Relaxed structures from a DFT study of W on C's site in SiC (P63mc); 4H polytype, hexagonal (h) C site, neutral, W relaxed off the site, like an interstitial beside a vacancy

They can include metastable forms, forms that only their symmetry keeps from distorting, and reference structures, such as a clean host or a free molecule. Many lattices were held, and may come from another functional.

A supercell with the defect (35 C, 36 Si and 1 W atoms), relaxed in r2SCAN:
72
Lattice="9.228 0 0 4.614 7.9917 0 0 0 10.0714" pbc="T T T"
Si 6.155 5.329 0.033
Si 9.229 5.331 0.001
Si 7.694 7.99 0.001
C 1.72 2.768 1.73
C 0.038 0.004 1.865
C 3.081 0.003 1.888
C 4.64 2.676 1.872
C 7.711 2.695 1.863
C 3.1 5.343 1.872
C 6.169 5.337 1.91
C 9.234 5.329 1.889
C 10.744 7.978 1.855
Si 9.444 1.902 2.088
Si 3.119 1.779 2.505
Si 6.156 1.76 2.481
Si 4.629 4.447 2.517
Si 7.7 4.45 2.544
Si 10.791 4.474 2.505
Si 6.167 7.106 2.543
Si 9.228 7.102 2.516
Si 12.293 7.114 2.481
W 8.388 1.29 3.93
C 3.028 1.764 4.388
C 6.13 1.764 4.397
C 4.602 4.432 4.407
C 10.733 4.403 4.387
C 7.66 4.514 4.438
C 6.203 7.038 4.435
C 9.232 7.106 4.407
C 12.283 7.089 4.398
Si 10.533 2.528 4.908
Si 4.581 2.656 5.019
Si 9.229 5.335 5.03
Si 12.28 5.301 5.02
Si 7.697 7.988 5.03
Si 6.135 5.318 5.056
Si 10.746 7.979 5.059
Si 7.556 2.868 5.253
Si 4.724 7.771 5.251
C 6.154 0 6.929
C 10.702 2.626 6.871
C 4.597 2.653 6.905
C 6.133 5.317 6.944
C 9.222 5.33 6.919
C 12.286 5.317 6.905
C 7.689 7.985 6.919
C 7.633 2.712 7.066
C 4.627 7.918 7.065
Si 4.605 0.886 7.549
Si 3.04 3.53 7.478
Si 10.761 6.208 7.549
Si 1.541 0.877 7.564
Si 7.692 0.888 7.55
Si 6.097 3.568 7.613
Si 9.221 3.56 7.564
Si 4.601 6.159 7.612
Si 7.681 6.21 7.556
C 1.552 0.894 9.446
C 4.612 0.891 9.44
C 7.687 0.885 9.449
C 3.108 3.57 9.36
C 9.241 3.56 9.445
C 10.769 6.211 9.44
C 6.133 3.566 9.481
C 4.618 6.191 9.481
C 7.687 6.213 9.451
Si 1.603 2.701 9.963
Si 7.683 2.67 10.044
Si 4.616 7.982 10.045
Si 4.609 2.669 10.06
Si 3.079 5.319 10.06
Si 10.759 7.987 10.053

A supercell with the defect (127 C, 128 Si and 1 W atoms), relaxed in r2SCAN:
256
Lattice="12.304 0 0 6.152 10.6556 0 0 0 20.1428" pbc="T T T"
Si 9.238 5.336 -0.001
Si 7.702 7.996 -0.001
Si 10.775 7.997 0
C 1.72 2.769 1.717
C 0.043 0 1.862
C 3.088 0.003 1.879
C 6.159 0.007 1.884
C 4.652 2.673 1.873
C 7.711 2.676 1.876
C 10.789 2.701 1.862
C 6.164 5.334 1.884
C 9.236 5.337 1.887
C 12.313 5.336 1.879
C 3.102 5.356 1.873
C 4.635 8.003 1.876
C 7.702 7.994 1.887
C 10.774 7.996 1.89
C 13.852 7.994 1.884
C 15.363 10.645 1.858
Si 12.524 1.902 2.09
Si 3.122 1.781 2.496
Si 6.175 1.784 2.517
Si 9.233 1.762 2.489
Si 4.626 4.447 2.512
Si 7.701 4.45 2.519
Si 10.774 4.465 2.536
Si 13.869 4.477 2.497
Si 6.166 7.109 2.519
Si 9.235 7.108 2.525
Si 12.315 7.111 2.519
Si 15.399 7.12 2.517
Si 7.716 9.762 2.536
Si 10.778 9.774 2.519
Si 13.841 9.767 2.514
Si 16.909 9.778 2.489
W 11.477 1.3 3.94
C 3.022 1.76 4.382
C 6.147 1.784 4.413
C 9.22 1.767 4.406
C 4.596 4.43 4.404
C 7.681 4.447 4.415
C 13.801 4.402 4.382
C 10.718 4.553 4.436
C 6.154 7.094 4.415
C 9.232 7.106 4.417
C 12.313 7.116 4.412
C 15.385 7.097 4.413
C 7.764 9.67 4.436
C 10.781 9.77 4.412
C 13.843 9.768 4.41
C 16.907 9.767 4.408
Si 13.606 2.527 4.914
Si 6.156 0.005 5.036
Si 4.567 2.652 5.024
Si 7.69 2.675 5.046
Si 6.129 5.315 5.037
Si 12.302 5.343 5.034
Si 15.346 5.293 5.024
Si 4.624 7.987 5.046
Si 10.769 7.994 5.038
Si 13.848 7.993 5.036
Si 9.241 10.647 5.034
Si 9.194 5.37 5.054
Si 7.709 7.942 5.055
Si 15.36 10.644 5.068
Si 10.637 2.895 5.253
Si 6.289 10.431 5.253
C 9.229 0.001 6.939
C 13.773 2.624 6.884
C 4.582 2.65 6.913
C 7.671 2.666 6.938
C 6.132 5.316 6.927
C 9.203 5.333 6.945
C 12.293 5.327 6.928
C 15.352 5.308 6.913
C 4.606 7.975 6.938
C 7.682 7.968 6.945
C 10.76 7.988 6.927
C 13.84 7.991 6.925
C 9.222 10.647 6.928
C 12.302 10.654 6.925
C 10.706 2.719 7.071
C 6.169 10.577 7.071
Si 3.021 3.52 7.518
Si 1.536 0.878 7.586
Si 4.604 0.879 7.553
Si 7.681 0.889 7.565
Si 10.768 0.889 7.563
Si 6.118 3.54 7.553
Si 9.172 3.577 7.63
Si 12.294 3.555 7.586
Si 4.587 6.192 7.553
Si 7.669 6.204 7.575
Si 10.753 6.212 7.562
Si 13.829 6.211 7.553
Si 6.146 8.819 7.63
Si 9.219 8.87 7.562
Si 12.299 8.876 7.555
Si 15.376 8.872 7.565
C 4.605 0.878 9.448
C 3.051 3.537 9.43
C 6.13 3.542 9.449
C 4.595 6.201 9.449
C 13.83 6.212 9.448
C 12.295 8.874 9.449
C 1.534 0.881 9.473
C 7.682 0.885 9.457
C 10.758 0.882 9.462
C 9.193 3.559 9.501
C 12.297 3.551 9.473
C 7.673 6.206 9.465
C 10.752 6.209 9.457
C 6.141 8.845 9.501
C 9.216 8.87 9.457
C 15.374 8.873 9.457
Si 4.594 2.657 10.064
Si 7.666 2.66 10.091
Si 10.752 2.662 10.082
Si 13.832 2.658 10.084
Si 6.135 5.318 10.076
Si 9.213 5.33 10.096
Si 12.295 5.327 10.08
Si 15.364 5.313 10.064
Si 7.685 7.977 10.096
Si 10.758 7.987 10.075
Si 13.834 7.987 10.073
Si 16.903 7.972 10.091
Si 9.223 10.648 10.08
Si 18.448 10.644 10.082
Si 12.296 10.651 10.073
Si 15.375 10.652 10.078
C 4.606 2.661 11.955
C 7.679 2.66 11.971
C 10.761 2.663 11.968
C 13.838 2.661 11.968
C 6.146 5.324 11.962
C 9.224 5.331 11.976
C 12.299 5.329 11.965
C 15.373 5.322 11.955
C 7.691 7.986 11.976
C 10.763 7.99 11.963
C 13.837 7.99 11.959
C 16.91 7.984 11.971
C 6.149 10.651 11.968
C 9.227 10.651 11.965
C 12.3 10.652 11.959
C 15.376 10.653 11.964
Si 3.073 1.774 12.59
Si 6.146 1.773 12.589
Si 9.224 1.775 12.592
Si 12.301 1.774 12.592
Si 4.609 4.437 12.586
Si 7.686 4.44 12.594
Si 10.764 4.44 12.595
Si 13.838 4.439 12.59
Si 6.149 7.1 12.594
Si 9.23 7.105 12.602
Si 12.302 7.105 12.591
Si 15.374 7.1 12.589
Si 7.689 9.766 12.595
Si 10.766 9.766 12.591
Si 13.84 9.767 12.589
Si 16.915 9.765 12.592
C 3.082 1.778 14.48
C 6.157 1.776 14.479
C 9.232 1.778 14.483
C 12.309 1.779 14.483
C 4.618 4.443 14.478
C 7.694 4.443 14.485
C 10.771 4.444 14.485
C 13.846 4.445 14.48
C 6.157 7.106 14.485
C 9.235 7.108 14.49
C 12.308 7.109 14.483
C 15.382 7.109 14.478
C 7.695 9.77 14.485
C 10.772 9.769 14.483
C 13.846 9.77 14.482
C 16.922 9.771 14.483
Si 0.004 0.002 15.101
Si 3.083 0.002 15.102
Si 6.156 0.002 15.104
Si 9.231 0.002 15.103
Si 1.544 2.668 15.097
Si 4.622 2.664 15.095
Si 7.694 2.666 15.101
Si 10.77 2.666 15.101
Si 3.08 5.335 15.095
Si 6.155 5.33 15.104
Si 9.232 5.331 15.106
Si 12.308 5.333 15.102
Si 4.617 7.994 15.101
Si 7.695 7.994 15.106
Si 10.772 7.995 15.108
Si 13.845 7.995 15.104
C 0.008 0.005 16.987
C 3.088 0.002 16.986
C 6.16 0.003 16.991
C 9.235 0.004 16.99
C 1.553 2.673 16.982
C 4.633 2.665 16.975
C 7.7 2.668 16.987
C 10.774 2.669 16.987
C 3.087 5.344 16.975
C 6.161 5.333 16.99
C 9.236 5.334 16.991
C 12.312 5.337 16.986
C 4.622 7.998 16.987
C 7.699 7.995 16.991
C 10.775 7.997 16.994
C 13.849 7.997 16.991
Si 1.55 0.89 17.603
Si 4.623 0.893 17.616
Si 7.696 0.893 17.617
Si 10.773 0.892 17.613
Si 3.107 3.569 17.582
Si 6.164 3.557 17.615
Si 9.235 3.559 17.614
Si 12.312 3.561 17.603
Si 4.625 6.224 17.615
Si 7.698 6.22 17.623
Si 10.773 6.221 17.622
Si 13.851 6.221 17.616
Si 6.161 8.882 17.614
Si 9.236 8.883 17.622
Si 12.312 8.884 17.624
Si 15.387 8.882 17.617
C 3.137 3.587 19.449
C 1.555 0.898 19.492
C 4.623 0.894 19.511
C 7.695 0.895 19.509
C 10.771 0.89 19.509
C 6.172 3.56 19.508
C 9.237 3.562 19.505
C 12.322 3.561 19.492
C 4.631 6.228 19.508
C 7.701 6.221 19.516
C 10.774 6.221 19.515
C 13.852 6.22 19.511
C 6.166 8.881 19.505
C 9.237 8.883 19.515
C 12.312 8.884 19.518
C 15.389 8.879 19.509
Si 1.616 2.709 20.019
Si 0.013 0 20.109
Si 3.087 0.003 20.134
Si 6.161 0.006 20.139
Si 9.227 -0.001 20.122
Si 4.64 2.674 20.125
Si 7.704 2.672 20.133
Si 10.773 2.675 20.11
Si 3.098 5.345 20.125
Si 6.165 5.335 20.138
Si 12.313 5.335 20.134
Si 4.628 7.999 20.133
Si 13.852 7.996 20.139

A supercell with the defect (35 C, 36 Si and 1 W atoms), relaxed in HSE06 with r2SCAN's correction to the forces for the k-mesh:
72
Lattice="9.2062 0 0 4.6031 7.9728 0 0 0 10.0483" pbc="T T T"
Si 6.143 5.318 0.037
Si 9.208 5.319 0.004
Si 7.676 7.972 0.003
C 1.729 2.77 1.722
C 0.038 0.011 1.869
C 3.077 0.006 1.886
C 4.634 2.673 1.869
C 7.7 2.684 1.867
C 3.098 5.333 1.869
C 6.16 5.328 1.909
C 9.216 5.318 1.887
C 10.722 7.961 1.853
Si 9.439 1.907 2.077
Si 3.12 1.78 2.502
Si 6.145 1.762 2.477
Si 4.626 4.443 2.513
Si 7.689 4.442 2.544
Si 10.773 4.47 2.502
Si 6.157 7.096 2.543
Si 9.211 7.09 2.514
Si 12.27 7.099 2.477
W 8.381 1.297 3.908
C 3.029 1.77 4.38
C 6.133 1.771 4.387
C 4.602 4.43 4.398
C 10.718 4.4 4.379
C 7.652 4.512 4.431
C 6.199 7.03 4.429
C 9.223 7.099 4.4
C 12.269 7.087 4.387
Si 10.507 2.524 4.894
Si 3.083 0.003 5.02
Si 4.58 2.655 5.007
Si 6.127 5.311 5.048
Si 9.215 5.328 5.021
Si 12.259 5.298 5.007
Si 10.732 7.969 5.047
Si 7.551 2.864 5.242
Si 4.721 7.765 5.24
C 6.145 0.004 6.915
C 4.592 2.65 6.889
C 10.68 2.622 6.853
C 6.124 5.307 6.931
C 9.205 5.32 6.906
C 12.262 5.309 6.889
C 7.676 7.969 6.906
C 7.62 2.708 7.053
C 4.621 7.902 7.052
Si 1.54 0.876 7.548
Si 4.597 0.885 7.533
Si 7.677 0.888 7.534
Si 3.034 3.522 7.456
Si 9.202 3.552 7.548
Si 7.665 6.196 7.541
Si 10.738 6.194 7.533
Si 6.084 3.561 7.598
Si 4.592 6.144 7.598
C 3.102 3.561 9.334
C 1.545 0.89 9.427
C 4.599 0.887 9.42
C 7.666 0.881 9.43
C 9.217 3.548 9.427
C 7.667 6.197 9.431
C 10.741 6.194 9.42
C 6.118 3.556 9.463
C 4.605 6.176 9.463
Si 1.604 2.697 9.937
Si 4.598 2.664 10.038
Si 7.666 2.662 10.024
Si 3.072 5.308 10.038
Si 4.604 7.965 10.025
Si 10.734 7.969 10.032

A supercell with the defect (35 C, 36 Si and 1 W atoms), relaxed in PBEsol with r2SCAN's correction to the forces for the k-mesh:
72
Lattice="9.2371 0 0 4.6185 7.9995 0 0 0 10.0796" pbc="T T T"
Si 6.164 5.335 0.037
Si 9.239 5.337 0.004
Si 7.702 7.998 0.004
C 1.74 2.782 1.735
C 0.039 0.013 1.88
C 3.087 0.007 1.892
C 4.651 2.683 1.875
C 7.728 2.693 1.879
C 6.182 5.346 1.917
C 9.247 5.335 1.893
C 3.11 5.352 1.874
C 10.753 7.985 1.853
Si 9.47 1.913 2.076
Si 3.134 1.785 2.513
Si 6.167 1.763 2.481
Si 4.642 4.458 2.521
Si 10.81 4.488 2.513
Si 9.241 7.113 2.52
Si 12.308 7.127 2.482
Si 7.717 4.458 2.551
Si 6.18 7.12 2.55
W 8.385 1.288 3.913
C 3.038 1.779 4.396
C 6.155 1.779 4.4
C 4.618 4.447 4.411
C 10.755 4.413 4.396
C 7.682 4.53 4.442
C 6.224 7.056 4.44
C 9.255 7.125 4.412
C 12.312 7.113 4.401
Si 10.537 2.531 4.905
Si 3.096 0.006 5.037
Si 4.597 2.666 5.023
Si 9.249 5.348 5.037
Si 12.302 5.317 5.024
Si 6.148 5.329 5.064
Si 10.768 7.997 5.067
Si 7.566 2.879 5.26
Si 4.736 7.781 5.257
C 6.166 0.005 6.939
C 10.714 2.63 6.87
C 4.608 2.659 6.91
C 9.236 5.338 6.927
C 12.304 5.327 6.91
C 7.702 7.996 6.928
C 6.146 5.326 6.952
C 7.648 2.716 7.077
C 4.637 7.932 7.075
Si 3.043 3.534 7.477
Si 1.547 0.881 7.573
Si 4.612 0.889 7.556
Si 7.704 0.891 7.557
Si 6.104 3.573 7.622
Si 9.235 3.564 7.572
Si 4.607 6.164 7.621
Si 7.691 6.217 7.565
Si 10.774 6.215 7.556
C 4.613 0.891 9.448
C 3.112 3.573 9.362
C 10.777 6.213 9.448
C 1.55 0.893 9.458
C 7.69 0.883 9.459
C 6.139 3.567 9.494
C 9.249 3.56 9.458
C 4.621 6.196 9.494
C 7.693 6.217 9.461
Si 1.608 2.705 9.97
Si 4.613 2.673 10.07
Si 7.693 2.67 10.058
Si 3.082 5.324 10.069
Si 4.619 7.993 10.059
Si 10.768 7.994 10.059
